Relaxed crystal structures

LiMg2RhF8 (P-421m), relaxed in r2SCAN:
{"group": "P-42_1m", "cell": {"a": 4.652, "c": 12.218}, "sites": [["Mg", "2c", 0, 0.5, 0.0544], ["Rh", "2c", 0, 0.5, 0.3118], ["Mg", "2c", 0, 0.5, 0.5693], ["Li", "2c", 0, 0.5, 0.8264], ["F", "4e", 0.2975, 0.7975, 0.0629], ["F", "4e", 0.3007, 0.8007, 0.3148], ["F", "4e", 0.3029, 0.8029, 0.5581], ["F", "4e", 0.3079, 0.8079, 0.8084]]}

LiMg4RhF12 (I41md), relaxed in r2SCAN:
{"group": "I4_1md", "cell": {"a": 6.533, "c": 18.385}, "sites": [["Rh", "4a", 0, 0, 0.0008], ["Li", "4a", 0, 0, 0.1735], ["Mg", "4a", 0, 0, 0.3296], ["Mg", "4a", 0, 0, 0.4968], ["Mg", "4a", 0, 0, 0.6614], ["Mg", "4a", 0, 0, 0.8348], ["F", "8b", 0, 0.3056, 0.9992], ["F", "8b", 0, 0.3056, 0.1677], ["F", "8b", 0, 0.3054, 0.3328], ["F", "8b", 0, 0.2974, 0.5018], ["F", "8b", 0, 0.3009, 0.6642], ["F", "8b", 0, 0.299, 0.8317]]}

LiMg4GaF12 (I41md), relaxed in r2SCAN:
{"group": "I4_1md", "cell": {"a": 6.523, "c": 18.13}, "sites": [["Ga", "4a", 0, 0, 0.0017], ["Li", "4a", 0, 0, 0.1724], ["Mg", "4a", 0, 0, 0.3289], ["Mg", "4a", 0, 0, 0.4971], ["Mg", "4a", 0, 0, 0.6633], ["Mg", "4a", 0, 0, 0.8355], ["F", "8b", 0, 0.2994, 1], ["F", "8b", 0, 0.3111, 0.1723], ["F", "8b", 0, 0.3078, 0.3278], ["F", "8b", 0, 0.2967, 0.5006], ["F", "8b", 0, 0.301, 0.6638], ["F", "8b", 0, 0.2986, 0.8323]]}

LiMg4RhF12 (Cmm2), relaxed in r2SCAN:
{"group": "Cmm2", "cell": {"a": 6.567, "b": 6.543, "c": 18.31}, "sites": [["Li", "2a", 0, 0, 0.9931], ["Rh", "2b", 0, 0.5, 0.0841], ["Mg", "2a", 0, 0, 0.1628], ["Li", "2b", 0, 0.5, 0.247], ["Rh", "2a", 0, 0, 0.333], ["Mg", "2b", 0, 0.5, 0.4166], ["Mg", "2a", 0, 0, 0.5045], ["Mg", "2b", 0, 0.5, 0.5853], ["Mg", "2a", 0, 0, 0.6702], ["Mg", "2b", 0, 0.5, 0.7518], ["Mg", "2a", 0, 0, 0.8373], ["Mg", "2b", 0, 0.5, 0.916], ["F", "4e", 0, 0.3056, 0.0024], ["F", "4d", 0.199, 0, 0.0847], ["F", "4e", 0, 0.3012, 0.1681], ["F", "4d", 0.1922, 0, 0.2514], ["F", "4e", 0, 0.3028, 0.335], ["F", "4d", 0.196, 0, 0.4181], ["F", "4e", 0, 0.3033, 0.4987], ["F", "4d", 0.1979, 0, 0.5832], ["F", "4e", 0, 0.3024, 0.6655], ["F", "4d", 0.1978, 0, 0.7494], ["F", "4e", 0, 0.3019, 0.8318], ["F", "4d", 0.2024, 0, 0.9149]]}

LiMgRhF6 (P42nm), relaxed in r2SCAN:
{"group": "P4_2nm", "cell": {"a": 4.637, "c": 9.147}, "sites": [["Rh", "2a", 0, 0, 0], ["Li", "2a", 0, 0, 0.3336], ["Mg", "2a", 0, 0, 0.6645], ["F", "4c", 0.3022, 0.3022, 0.0011], ["F", "4c", 0.3058, 0.3058, 0.3332], ["F", "4c", 0.3025, 0.3025, 0.6647]]}
